Relaxed structures from a DFT study of an adlayer of CH3O on Mo/Si-terminated tetragonal MoSi2(110)

They can include metastable forms and reference structures, such as a clean host or a free molecule. Learned potentials proposed many of the starting structures, and made any amorphous part.

A slab (C8H24Mo28O8Si56), relaxed in rev-vdW-DF2 with the first 42 atoms held:
124
Lattice="12.0174 0 0 -6.0044 10.4182 0 0 0 25" pbc="T T F"
Si 10.746 0.245 6
Mo 8.155 0.744 6
Si 5.564 1.243 6
Si 3.021 1.733 6
Mo 0.43 2.232 6
Si 9.857 2.732 6
Si 7.314 3.222 6
Mo 4.723 3.721 6
Si 2.132 4.22 6
Si -0.411 4.71 6
Mo -3.002 5.209 6
Si 6.424 5.708 6
Si 3.881 6.198 6
Mo 1.29 6.697 6
Si -1.301 7.197 6
Si -3.844 7.686 6
Mo 5.583 8.186 6
Si 2.992 8.685 6
Si 0.449 9.175 6
Mo -2.142 9.674 6
Si -4.733 10.173 6
Mo 0 0 8.274
Si 9.426 0.499 8.274
Si 6.884 0.989 8.274
Mo 4.293 1.488 8.274
Si 1.702 1.988 8.274
Si -0.841 2.477 8.274
Mo 8.585 2.977 8.274
Si 5.994 3.476 8.274
Si 3.451 3.966 8.274
Mo 0.86 4.465 8.274
Si -1.731 4.964 8.274
Si 7.744 5.454 8.274
Mo 5.153 5.953 8.274
Si 2.562 6.452 8.274
Si 0.019 6.942 8.274
Mo -2.572 7.441 8.274
Si 6.854 7.941 8.274
Si 4.312 8.431 8.274
Mo 1.721 8.93 8.274
Si -0.871 9.429 8.274
Si -3.413 9.919 8.274
Mo 8.132 0.739 10.531
Mo 0.438 2.236 10.504
Si 2.114 4.217 10.513
Mo -3.004 5.232 10.546
Mo 1.279 6.687 10.542
Si -3.832 7.689 10.542
Mo 5.579 8.194 10.54
Mo -2.132 9.662 10.513
Si -4.721 10.169 10.526
Si 10.729 0.245 10.605
Si 5.564 1.244 10.576
Si 3.02 1.723 10.573
Si 9.824 2.719 10.553
Si 7.321 3.224 10.553
Mo 4.719 3.702 10.573
Si -0.423 4.703 10.557
Si 6.403 5.721 10.568
Si 3.885 6.207 10.584
Si -1.302 7.193 10.566
Si 2.978 8.698 10.561
Si 0.462 9.179 10.57
Mo 0.001 0.02 12.733
Si -0.832 2.463 12.673
Mo 8.597 2.97 12.748
Si 3.319 4.002 12.677
Si 7.705 5.521 12.733
Si 6.924 8.011 12.723
Si 6.958 1.024 12.837
Mo 4.248 1.476 12.845
Si 1.639 1.952 12.806
Mo 0.831 4.456 12.847
Mo 5.139 5.968 12.776
Si 2.529 6.447 12.802
Si 0.038 6.954 12.786
Si -0.868 9.502 12.764
Si -3.415 9.951 12.756
Si 6.092 3.473 12.871
Mo -2.562 7.498 12.872
Si 4.262 8.456 12.851
Mo 1.718 8.939 12.852
Si -1.742 4.993 12.958
Si 9.47 0.552 13.154
O 5.359 4.249 14.29
O 4.897 7.647 14.318
O -2.281 4.139 14.406
O 10.501 0.2 14.578
O 4.311 1.606 14.829
O 0.635 4.458 14.834
O -2.538 7.576 14.863
O 1.699 9.032 14.861
H -1.017 2.106 15.333
H 6.741 0.335 15.529
H 3.241 7.218 15.531
H -0.28 9.292 15.475
H -2.744 9.526 15.547
H 2.371 1.443 15.577
H 3.057 3.087 15.57
C 5.863 4.257 15.629
H 8.743 5.511 15.637
H 0.961 6.349 15.64
C 4.279 7.572 15.614
H -4.221 8.522 15.638
C 10.705 1.098 15.677
C 3.313 2.018 15.718
C -2.608 4.639 15.706
H 6.678 4.99 15.733
C -3.113 8.497 15.742
C 0.754 9.649 15.68
H 2.322 5.198 15.801
C 1.213 5.28 15.805
H 6.221 3.248 15.886
H 4.276 8.578 16.053
H -1.674 4.942 16.201
H 4.876 6.884 16.23
H 11.514 0.689 16.301
H 9.776 1.165 16.267
H 8.93 3.823 16.268
H 5.033 4.53 16.298
H 0.986 9.444 16.743
H 3.652 1.876 16.761
H 0.855 4.984 16.81
H -2.864 8.228 16.786

A slab (C8H24Mo28O8Si56), relaxed in rev-vdW-DF2 with the first 42 atoms held:
124
Lattice="12.0174 0 0 -6.0044 10.4182 0 0 0 25" pbc="T T F"
Si 10.746 0.245 6
Mo 8.155 0.744 6
Si 5.564 1.243 6
Si 3.021 1.733 6
Mo 0.43 2.232 6
Si 9.857 2.732 6
Si 7.314 3.222 6
Mo 4.723 3.721 6
Si 2.132 4.22 6
Si -0.411 4.71 6
Mo -3.002 5.209 6
Si 6.424 5.708 6
Si 3.881 6.198 6
Mo 1.29 6.697 6
Si -1.301 7.197 6
Si -3.844 7.686 6
Mo 5.583 8.186 6
Si 2.992 8.685 6
Si 0.449 9.175 6
Mo -2.142 9.674 6
Si -4.733 10.173 6
Mo 0 0 8.274
Si 9.426 0.499 8.274
Si 6.884 0.989 8.274
Mo 4.293 1.488 8.274
Si 1.702 1.988 8.274
Si -0.841 2.477 8.274
Mo 8.585 2.977 8.274
Si 5.994 3.476 8.274
Si 3.451 3.966 8.274
Mo 0.86 4.465 8.274
Si -1.731 4.964 8.274
Si 7.744 5.454 8.274
Mo 5.153 5.953 8.274
Si 2.562 6.452 8.274
Si 0.019 6.942 8.274
Mo -2.572 7.441 8.274
Si 6.854 7.941 8.274
Si 4.312 8.431 8.274
Mo 1.721 8.93 8.274
Si -0.871 9.429 8.274
Si -3.413 9.919 8.274
Si 5.55 1.25 10.544
Mo 0.427 2.226 10.525
Si 9.838 2.73 10.548
Si 7.317 3.228 10.55
Si 2.123 4.216 10.518
Mo -2.999 5.233 10.524
Mo 1.29 6.691 10.535
Si -3.831 7.684 10.539
Mo -2.144 9.668 10.52
Si 10.742 0.241 10.587
Mo 8.145 0.732 10.552
Si 3.021 1.725 10.565
Mo 4.721 3.703 10.555
Si -0.412 4.706 10.574
Si 6.409 5.715 10.58
Si 3.897 6.195 10.584
Si -1.292 7.195 10.55
Mo 5.576 8.203 10.566
Si 2.986 8.695 10.571
Si 0.456 9.174 10.569
Si -4.735 10.169 10.558
Si 6.81 0.991 12.726
Si -0.838 2.456 12.744
Mo 8.602 2.992 12.717
Si 3.353 3.979 12.703
Si 6.941 7.938 12.713
Mo 4.252 1.482 12.846
Si 1.664 1.986 12.768
Si -1.773 4.952 12.801
Si 7.773 5.422 12.773
Mo 5.163 5.947 12.803
Si 2.534 6.446 12.772
Si 0.027 6.932 12.772
Mo -2.554 7.463 12.849
Si -0.896 9.448 12.779
Si -3.369 9.905 12.785
Mo 0.016 0.012 12.869
Si 6.075 3.451 12.923
Mo 0.835 4.448 12.872
Si 4.251 8.435 12.934
Mo 1.691 8.929 12.852
Si 9.432 0.507 13.014
O 5.478 4.277 14.378
O 4.829 7.606 14.392
O 9.143 1.52 14.459
O 4.321 1.641 14.833
O 0.751 4.481 14.841
O -2.557 7.443 14.838
O -5.892 10.319 14.841
O 1.629 8.96 14.86
H 7.277 1.157 15.36
H -0.282 9.607 15.424
H 2.35 1.834 15.487
H 7.21 4.77 15.47
H 3.196 6.813 15.461
H -4.453 7.974 15.53
C 8.339 1.304 15.626
H 3.327 3.32 15.552
H -1.109 3.957 15.615
C 6.19 4.369 15.619
H -0.754 5.708 15.599
C 4.099 7.431 15.617
H 0.014 7.854 15.569
H -3.236 9.273 15.557
H -0.45 1.737 15.652
C 3.373 2.218 15.685
C -0.296 4.707 15.742
C -3.374 8.179 15.705
C 0.497 8.849 15.673
C -0.199 0.698 15.942
H 3.794 8.414 15.998
H 6.241 3.365 16.065
H 8.696 0.417 16.167
H 8.437 2.204 16.253
H 5.626 5.037 16.283
H 4.772 6.938 16.333
H 10.955 0.279 16.496
H 0.662 0.724 16.638
H 3.63 1.997 16.738
H 0.78 8.991 16.734
H 0.083 4.634 16.778
H -3.128 7.929 16.754

A slab (C8H24Mo28O8Si56), relaxed in rev-vdW-DF2 with the first 42 atoms held:
124
Lattice="12.0174 0 0 -6.0044 10.4182 0 0 0 25" pbc="T T F"
Si 10.746 0.245 6
Mo 8.155 0.744 6
Si 5.564 1.243 6
Si 3.021 1.733 6
Mo 0.43 2.232 6
Si 9.857 2.732 6
Si 7.314 3.222 6
Mo 4.723 3.721 6
Si 2.132 4.22 6
Si -0.411 4.71 6
Mo -3.002 5.209 6
Si 6.424 5.708 6
Si 3.881 6.198 6
Mo 1.29 6.697 6
Si -1.301 7.197 6
Si -3.844 7.686 6
Mo 5.583 8.186 6
Si 2.992 8.685 6
Si 0.449 9.175 6
Mo -2.142 9.674 6
Si -4.733 10.173 6
Mo 0 0 8.274
Si 9.426 0.499 8.274
Si 6.884 0.989 8.274
Mo 4.293 1.488 8.274
Si 1.702 1.988 8.274
Si -0.841 2.477 8.274
Mo 8.585 2.977 8.274
Si 5.994 3.476 8.274
Si 3.451 3.966 8.274
Mo 0.86 4.465 8.274
Si -1.731 4.964 8.274
Si 7.744 5.454 8.274
Mo 5.153 5.953 8.274
Si 2.562 6.452 8.274
Si 0.019 6.942 8.274
Mo -2.572 7.441 8.274
Si 6.854 7.941 8.274
Si 4.312 8.431 8.274
Mo 1.721 8.93 8.274
Si -0.871 9.429 8.274
Si -3.413 9.919 8.274
Mo 0.423 2.229 10.533
Si 7.315 3.229 10.547
Si 2.119 4.217 10.514
Mo -3.002 5.211 10.537
Mo 1.289 6.691 10.535
Si -3.827 7.688 10.541
Si 2.983 8.684 10.548
Mo -2.137 9.669 10.52
Si 10.746 0.24 10.578
Mo 8.151 0.752 10.554
Si 5.556 1.25 10.571
Si 3.022 1.726 10.564
Si 9.852 2.731 10.56
Mo 4.721 3.705 10.558
Si -0.412 4.706 10.582
Si 6.411 5.718 10.581
Si 3.894 6.196 10.578
Si -1.292 7.196 10.55
Mo 5.577 8.208 10.562
Si 0.457 9.178 10.569
Si -4.731 10.173 10.555
Si 3.33 3.987 12.695
Si 6.945 7.953 12.718
Si 9.408 0.502 12.802
Si 6.872 0.987 12.812
Mo 4.251 1.493 12.844
Si 1.67 1.985 12.779
Si -0.832 2.45 12.791
Mo 8.577 2.972 12.848
Si -1.787 4.979 12.802
Si 7.768 5.473 12.79
Mo 5.151 5.953 12.783
Si 2.54 6.444 12.778
Si 0.028 6.941 12.776
Si -0.882 9.473 12.78
Si -3.376 9.926 12.775
Mo 0.019 0.02 12.867
Si 6.046 3.466 12.885
Mo 0.826 4.457 12.885
Mo -2.55 7.477 12.852
Si 4.247 8.425 12.901
Mo 1.701 8.928 12.85
O 5.437 4.288 14.335
O 4.851 7.637 14.363
O 4.332 1.661 14.828
O 0.721 4.491 14.843
O -2.543 7.519 14.836
O 1.643 8.961 14.845
O -5.931 10.358 14.839
O 8.64 2.862 14.855
H 7.143 4.83 15.442
H -0.166 9.837 15.435
H 8.882 0.883 15.459
H 7.221 1.498 15.536
H 2.353 1.78 15.479
H -1.216 4.155 15.549
H 3.296 6.839 15.535
H -4.438 8.047 15.53
H -3.233 9.358 15.52
H -0.641 1.769 15.55
H 3.28 3.298 15.563
C 6.119 4.444 15.591
H -0.643 5.846 15.638
C 4.161 7.52 15.621
H -0.065 8.063 15.623
C 8.286 1.795 15.68
C 3.362 2.196 15.683
C -0.323 4.788 15.736
C -3.36 8.265 15.693
C 0.525 9.001 15.688
C -0.312 0.766 15.897
H 3.802 8.51 15.928
H 6.16 3.463 16.084
H 5.533 5.143 16.201
H 4.881 7.13 16.354
H 10.87 0.309 16.462
H 0.533 0.901 16.599
H 3.625 1.974 16.734
H 8.437 2.07 16.741
H -3.104 8.041 16.745
H 0.854 9.138 16.736
H 0.021 4.616 16.771

A slab (C9H27Mo28O9Si56), relaxed in rev-vdW-DF2 with the first 42 atoms held:
129
Lattice="12.0174 0 0 -6.0044 10.4182 0 0 0 25" pbc="T T F"
Si 10.746 0.245 6
Mo 8.155 0.744 6
Si 5.564 1.243 6
Si 3.021 1.733 6
Mo 0.43 2.232 6
Si 9.857 2.732 6
Si 7.314 3.222 6
Mo 4.723 3.721 6
Si 2.132 4.22 6
Si -0.411 4.71 6
Mo -3.002 5.209 6
Si 6.424 5.708 6
Si 3.881 6.198 6
Mo 1.29 6.697 6
Si -1.301 7.197 6
Si -3.844 7.686 6
Mo 5.583 8.186 6
Si 2.992 8.685 6
Si 0.449 9.175 6
Mo -2.142 9.674 6
Si -4.733 10.173 6
Mo 0 0 8.274
Si 9.426 0.499 8.274
Si 6.884 0.989 8.274
Mo 4.293 1.488 8.274
Si 1.702 1.988 8.274
Si -0.841 2.477 8.274
Mo 8.585 2.977 8.274
Si 5.994 3.476 8.274
Si 3.451 3.966 8.274
Mo 0.86 4.465 8.274
Si -1.731 4.964 8.274
Si 7.744 5.454 8.274
Mo 5.153 5.953 8.274
Si 2.562 6.452 8.274
Si 0.019 6.942 8.274
Mo -2.572 7.441 8.274
Si 6.854 7.941 8.274
Si 4.312 8.431 8.274
Mo 1.721 8.93 8.274
Si -0.871 9.429 8.274
Si -3.413 9.919 8.274
Mo 8.152 0.731 10.548
Si 5.55 1.257 10.546
Mo 0.428 2.225 10.521
Si 2.122 4.218 10.532
Si -0.407 4.692 10.527
Si 6.4 5.727 10.549
Mo 1.281 6.689 10.522
Mo 5.58 8.2 10.546
Mo -2.145 9.68 10.513
Si 10.738 0.237 10.579
Si 3.016 1.727 10.557
Si 9.836 2.719 10.583
Si 7.325 3.217 10.58
Mo 4.731 3.714 10.559
Mo -2.985 5.221 10.574
Si 3.898 6.203 10.583
Si -1.296 7.202 10.557
Si -3.84 7.695 10.556
Si 2.988 8.689 10.573
Si 0.454 9.178 10.552
Si -4.734 10.165 10.557
Si 6.831 0.993 12.708
Si 3.391 3.981 12.706
Si 7.655 5.48 12.671
Si 2.525 6.441 12.74
Mo 4.272 1.475 12.819
Si 1.683 1.973 12.762
Si -0.794 2.453 12.752
Mo 8.61 2.969 12.791
Mo 0.878 4.451 12.837
Si -1.616 4.993 12.849
Mo 5.162 5.965 12.83
Si 0.04 6.943 12.776
Mo -2.55 7.48 12.815
Si 6.896 7.978 12.77
Mo 1.697 8.918 12.823
Si -0.883 9.44 12.757
Si -3.364 9.9 12.796
Mo -5.997 10.41 12.849
Si 9.458 0.463 12.985
Si 6.085 3.43 12.985
Si 4.288 8.434 12.956
O -2.521 4.494 14.271
O 9.101 1.451 14.435
O 5.449 4.276 14.41
O 4.44 7.467 14.425
O 4.492 1.539 14.818
O 0.949 4.515 14.837
O -2.444 7.332 14.796
O 1.712 8.848 14.842
O -5.772 10.399 14.848
H 7.231 0.962 15.285
H -0.213 9.425 15.441
H 0.369 1.947 15.528
H 2.913 4.532 15.528
H 7.151 4.748 15.542
H 2.108 6.128 15.465
H 0.122 7.677 15.509
C 8.275 1.168 15.581
H 2.673 2.161 15.622
H -1.236 3.453 15.563
C -1.965 4.275 15.581
H 2.991 0.407 15.712
C 6.135 4.335 15.664
C 1.937 5.048 15.67
H 7.745 6.968 15.702
C 4.841 7.858 15.746
H 5.847 8.299 15.741
H -3.78 8.684 15.651
C 0.587 8.678 15.655
C 0.014 0.943 15.838
C 3.473 1.407 15.769
C -3.397 7.648 15.767
H -1.472 5.203 15.9
H 8.677 0.296 16.113
H 10.955 1.033 16.082
H 6.179 3.319 16.084
H 4.111 8.597 16.11
H 8.298 2.059 16.224
H 9.22 4.035 16.258
H 5.556 4.983 16.337
H 4.803 6.966 16.387
H 1.637 4.935 16.73
H 0.872 8.778 16.721
H 0.552 0.653 16.762
H 3.889 1.537 16.787
H -2.955 7.546 16.777

A slab (C9H27Mo28O9Si56), relaxed in rev-vdW-DF2 with the first 42 atoms held:
129
Lattice="12.0174 0 0 -6.0044 10.4182 0 0 0 25" pbc="T T F"
Si 10.746 0.245 6
Mo 8.155 0.744 6
Si 5.564 1.243 6
Si 3.021 1.733 6
Mo 0.43 2.232 6
Si 9.857 2.732 6
Si 7.314 3.222 6
Mo 4.723 3.721 6
Si 2.132 4.22 6
Si -0.411 4.71 6
Mo -3.002 5.209 6
Si 6.424 5.708 6
Si 3.881 6.198 6
Mo 1.29 6.697 6
Si -1.301 7.197 6
Si -3.844 7.686 6
Mo 5.583 8.186 6
Si 2.992 8.685 6
Si 0.449 9.175 6
Mo -2.142 9.674 6
Si -4.733 10.173 6
Mo 0 0 8.274
Si 9.426 0.499 8.274
Si 6.884 0.989 8.274
Mo 4.293 1.488 8.274
Si 1.702 1.988 8.274
Si -0.841 2.477 8.274
Mo 8.585 2.977 8.274
Si 5.994 3.476 8.274
Si 3.451 3.966 8.274
Mo 0.86 4.465 8.274
Si -1.731 4.964 8.274
Si 7.744 5.454 8.274
Mo 5.153 5.953 8.274
Si 2.562 6.452 8.274
Si 0.019 6.942 8.274
Mo -2.572 7.441 8.274
Si 6.854 7.941 8.274
Si 4.312 8.431 8.274
Mo 1.721 8.93 8.274
Si -0.871 9.429 8.274
Si -3.413 9.919 8.274
Mo 8.155 0.743 10.537
Si 5.556 1.255 10.549
Mo 0.429 2.228 10.522
Mo 4.729 3.708 10.548
Si 2.121 4.222 10.535
Si 6.393 5.717 10.548
Mo 1.287 6.68 10.525
Si -3.829 7.69 10.543
Mo 5.578 8.195 10.544
Si 0.465 9.172 10.536
Mo -2.149 9.684 10.501
Si -4.734 10.168 10.548
Si 10.736 0.242 10.575
Si 3.014 1.733 10.555
Si 9.835 2.722 10.588
Si 7.322 3.213 10.587
Si -0.402 4.709 10.554
Mo -2.987 5.218 10.584
Si 3.896 6.194 10.571
Si -1.284 7.204 10.575
Si 2.99 8.688 10.562
Si 6.842 0.955 12.73
Si -0.809 2.445 12.75
Si 3.393 3.964 12.702
Si 7.641 5.466 12.669
Si 2.564 6.418 12.712
Si 6.911 7.983 12.722
Mo 1.702 8.936 12.71
Si -0.887 9.433 12.698
Mo 4.274 1.465 12.813
Si 1.665 1.965 12.767
Mo 8.606 2.966 12.802
Mo 0.875 4.451 12.842
Mo 5.15 5.938 12.829
Mo -2.572 7.486 12.812
Si -3.374 9.918 12.767
Mo 6.015 10.413 12.838
Si -1.609 5.014 12.871
Si 4.255 8.425 12.937
Si 9.4 0.422 13.002
Si 6.075 3.409 12.987
Si 0.014 6.985 13.044
O -2.529 4.476 14.274
O 5.449 4.266 14.419
O 4.779 7.596 14.411
O 9.121 1.425 14.465
O 0.733 7.647 14.532
O 4.51 1.464 14.819
O 0.9 4.431 14.848
O -2.644 7.316 14.807
O -5.927 10.311 14.845
H 7.244 0.941 15.317
H -0.664 9.023 15.31
H 7.384 7.099 15.394
H 0.356 1.857 15.507
H 2.883 4.263 15.467
H 7.193 4.755 15.482
C 8.309 1.048 15.591
H -1.229 3.461 15.57
C -2.003 4.24 15.59
C 6.171 4.373 15.65
H 3.063 7.778 15.599
C 0.065 8.262 15.642
H -3.951 8.725 15.618
H 3.066 0.229 15.667
H 2.667 1.967 15.651
C 1.929 4.777 15.722
H 2.122 5.867 15.69
C -3.701 7.644 15.662
C 4.161 7.736 15.694
C -0.006 0.866 15.847
C 3.504 1.248 15.764
H 8.673 0.091 16
H -1.572 5.183 15.956
H 6.206 3.378 16.12
H 4.544 8.663 16.149
H 10.967 0.998 16.19
H 9.176 3.935 16.233
H -0.467 7.493 16.221
H 5.628 5.069 16.305
H 4.437 6.874 16.318
H 0.835 8.747 16.262
H 8.411 1.835 16.352
H 0.599 0.551 16.72
H -3.436 7.384 16.707
H 3.914 1.355 16.788
H 1.654 4.498 16.758

A slab (C9H27Mo28O9Si56), relaxed in rev-vdW-DF2 with the first 42 atoms held:
129
Lattice="12.0174 0 0 -6.0044 10.4182 0 0 0 25" pbc="T T F"
Si 10.746 0.245 6
Mo 8.155 0.744 6
Si 5.564 1.243 6
Si 3.021 1.733 6
Mo 0.43 2.232 6
Si 9.857 2.732 6
Si 7.314 3.222 6
Mo 4.723 3.721 6
Si 2.132 4.22 6
Si -0.411 4.71 6
Mo -3.002 5.209 6
Si 6.424 5.708 6
Si 3.881 6.198 6
Mo 1.29 6.697 6
Si -1.301 7.197 6
Si -3.844 7.686 6
Mo 5.583 8.186 6
Si 2.992 8.685 6
Si 0.449 9.175 6
Mo -2.142 9.674 6
Si -4.733 10.173 6
Mo 0 0 8.274
Si 9.426 0.499 8.274
Si 6.884 0.989 8.274
Mo 4.293 1.488 8.274
Si 1.702 1.988 8.274
Si -0.841 2.477 8.274
Mo 8.585 2.977 8.274
Si 5.994 3.476 8.274
Si 3.451 3.966 8.274
Mo 0.86 4.465 8.274
Si -1.731 4.964 8.274
Si 7.744 5.454 8.274
Mo 5.153 5.953 8.274
Si 2.562 6.452 8.274
Si 0.019 6.942 8.274
Mo -2.572 7.441 8.274
Si 6.854 7.941 8.274
Si 4.312 8.431 8.274
Mo 1.721 8.93 8.274
Si -0.871 9.429 8.274
Si -3.413 9.919 8.274
Mo 8.155 0.742 10.537
Si 5.556 1.255 10.549
Mo 0.429 2.227 10.522
Mo 4.73 3.708 10.549
Si 2.121 4.221 10.534
Si 6.393 5.716 10.549
Mo 1.287 6.68 10.525
Si -3.829 7.689 10.543
Mo 5.579 8.195 10.544
Si 0.465 9.172 10.536
Mo -2.148 9.683 10.501
Si -4.734 10.167 10.547
Si 10.736 0.241 10.575
Si 3.014 1.732 10.555
Si 9.835 2.722 10.588
Si 7.323 3.212 10.586
Si -0.403 4.709 10.554
Mo -2.987 5.218 10.584
Si 3.897 6.193 10.571
Si -1.284 7.203 10.575
Si 2.99 8.687 10.562
Si 6.843 0.954 12.729
Si -0.809 2.444 12.75
Si 3.393 3.962 12.701
Si 7.641 5.465 12.67
Si 2.567 6.417 12.712
Si 6.91 7.983 12.722
Mo 1.702 8.936 12.71
Si -0.886 9.431 12.698
Mo 4.274 1.463 12.812
Si 1.666 1.965 12.768
Mo 8.607 2.966 12.802
Mo 0.875 4.45 12.84
Mo 5.15 5.938 12.83
Mo -2.572 7.486 12.813
Si -3.374 9.917 12.765
Mo -6.002 10.412 12.837
Si -1.608 5.013 12.872
Si 4.255 8.424 12.937
Si 9.401 0.421 13.002
Si 6.076 3.406 12.984
Si 0.014 6.984 13.043
O -2.529 4.476 14.275
O 5.447 4.261 14.414
O 4.779 7.597 14.412
O 9.122 1.424 14.465
O 0.738 7.641 14.53
O 4.515 1.457 14.819
O 0.902 4.437 14.847
O -2.645 7.319 14.807
O -5.925 10.313 14.845
H 7.248 0.93 15.315
H -0.66 9.01 15.317
H 7.394 7.041 15.402
H 0.375 1.858 15.503
H 2.878 4.207 15.469
H 7.184 4.724 15.498
C 8.311 1.047 15.591
H -1.225 3.462 15.568
C -2 4.24 15.59
H 2.182 5.845 15.649
H 3.073 7.773 15.614
C 0.072 8.249 15.644
H -4.001 8.693 15.601
H 3.087 0.194 15.656
H 2.676 1.928 15.676
C 6.156 4.354 15.654
C 1.945 4.765 15.711
C -3.712 7.623 15.661
C 4.172 7.744 15.698
C -0.001 0.872 15.844
C 3.518 1.214 15.768
H 8.681 0.097 16.008
H -1.571 5.183 15.957
H 6.173 3.356 16.119
H 4.547 8.681 16.14
H 10.972 1.018 16.179
H 9.18 3.932 16.234
H -0.458 7.476 16.221
H 8.404 1.84 16.347
H 5.614 5.053 16.307
H 4.465 6.893 16.329
H 0.842 8.732 16.266
H 0.596 0.553 16.722
H -3.437 7.388 16.708
H 3.937 1.305 16.79
H 1.661 4.526 16.755

A slab (C9H27Mo28O9Si56), relaxed in rev-vdW-DF2 with the first 42 atoms held:
129
Lattice="12.0174 0 0 -6.0044 10.4182 0 0 0 25" pbc="T T F"
Si 10.746 0.245 6
Mo 8.155 0.744 6
Si 5.564 1.243 6
Si 3.021 1.733 6
Mo 0.43 2.232 6
Si 9.857 2.732 6
Si 7.314 3.222 6
Mo 4.723 3.721 6
Si 2.132 4.22 6
Si -0.411 4.71 6
Mo -3.002 5.209 6
Si 6.424 5.708 6
Si 3.881 6.198 6
Mo 1.29 6.697 6
Si -1.301 7.197 6
Si -3.844 7.686 6
Mo 5.583 8.186 6
Si 2.992 8.685 6
Si 0.449 9.175 6
Mo -2.142 9.674 6
Si -4.733 10.173 6
Mo 0 0 8.274
Si 9.426 0.499 8.274
Si 6.884 0.989 8.274
Mo 4.293 1.488 8.274
Si 1.702 1.988 8.274
Si -0.841 2.477 8.274
Mo 8.585 2.977 8.274
Si 5.994 3.476 8.274
Si 3.451 3.966 8.274
Mo 0.86 4.465 8.274
Si -1.731 4.964 8.274
Si 7.744 5.454 8.274
Mo 5.153 5.953 8.274
Si 2.562 6.452 8.274
Si 0.019 6.942 8.274
Mo -2.572 7.441 8.274
Si 6.854 7.941 8.274
Si 4.312 8.431 8.274
Mo 1.721 8.93 8.274
Si -0.871 9.429 8.274
Si -3.413 9.919 8.274
Si 10.768 0.255 10.535
Mo 8.15 0.762 10.55
Si 5.553 1.242 10.547
Mo 0.44 2.239 10.521
Mo 9.007 5.201 10.526
Mo 1.286 6.694 10.536
Si -1.322 7.194 10.529
Si -3.846 7.667 10.537
Si 2.962 8.693 10.543
Mo -2.15 9.665 10.535
Si 3.033 1.746 10.58
Si 9.867 2.729 10.551
Si 7.312 3.215 10.552
Mo 4.72 3.705 10.558
Si 2.133 4.239 10.573
Si -0.411 4.705 10.555
Si 6.411 5.695 10.588
Si 3.896 6.194 10.579
Mo 5.598 8.198 10.567
Si 0.451 9.175 10.573
Si -4.727 10.176 10.56
Si 9.523 0.539 12.701
Si -0.064 6.964 12.691
Si 4.215 8.476 12.67
Mo 0.023 0.041 12.831
Mo 4.283 1.47 12.849
Si 1.692 2.019 12.788
Si -0.775 2.478 12.794
Mo 8.62 2.967 12.832
Si 6.054 3.472 12.771
Mo 0.838 4.486 12.815
Si -1.759 4.934 12.765
Si 7.76 5.397 12.798
Mo 5.137 5.957 12.799
Mo -2.581 7.412 12.843
Mo 1.705 8.942 12.79
Si -0.908 9.402 12.771
Si -3.404 9.918 12.78
Si 6.823 0.988 12.872
Si 2.576 6.462 12.891
Si 6.918 7.932 12.87
Si 3.413 3.962 12.972
O 7.398 0.185 14.323
O 6.067 7.439 14.327
O 3.991 4.769 14.445
O 2.019 7.305 14.369
O 8.761 2.825 14.824
O 0.956 4.56 14.824
O -2.528 7.465 14.842
O 6.063 10.298 14.815
O 4.183 1.402 14.872
H 2.614 0.158 15.444
H 2.222 1.892 15.421
H 3.8 7.762 15.382
H -0.937 5.17 15.459
H -0.563 7.519 15.534
H -1.423 9.089 15.513
H 4.09 10.23 15.479
C 3.043 1.167 15.64
H 5.111 3.382 15.55
H 7.371 6.446 15.636
C 6.619 7.249 15.639
C 2.766 7.431 15.583
C 7.045 0.336 15.709
C 11.079 0.267 15.726
H 10.926 1.367 15.72
H -0.562 3.444 15.706
C 4.431 4.233 15.7
C -0.117 4.463 15.713
H 8.83 4.726 15.663
C -1.555 8 15.689
H 6.142 0.96 15.787
C 8.348 3.736 15.802
H 7.251 3.896 15.772
H 7.087 8.192 15.954
H 2.767 6.454 16.087
H 0.826 9.762 16.132
H 7.895 0.799 16.231
H 2.269 8.178 16.218
H 3.542 3.895 16.254
H 4.935 5.035 16.256
H 5.789 7 16.316
H 3.287 1.24 16.718
H 0.222 4.689 16.743
H -1.85 7.85 16.745
H 5.359 10.369 16.748
H 8.614 3.356 16.808
